Relaxed structures: Cr6RuPd

In Cr6RuPd, a fraction x of the Cr atoms was replaced by Nb. Every composition used one cell of 8 atoms with 6 of these sites, and the atoms and the lattice relaxed.

Cr6RuPd (Pm-3), relaxed in PBEsol (GPAW):
{"group": "Pm-3", "cell": {"a": 4.593}, "sites": [["Cr", "6f", 0, 0.5, 0.2384], ["Pd", "1b", 0.5, 0.5, 0.5], ["Ru", "1a", 0, 0, 0]]}
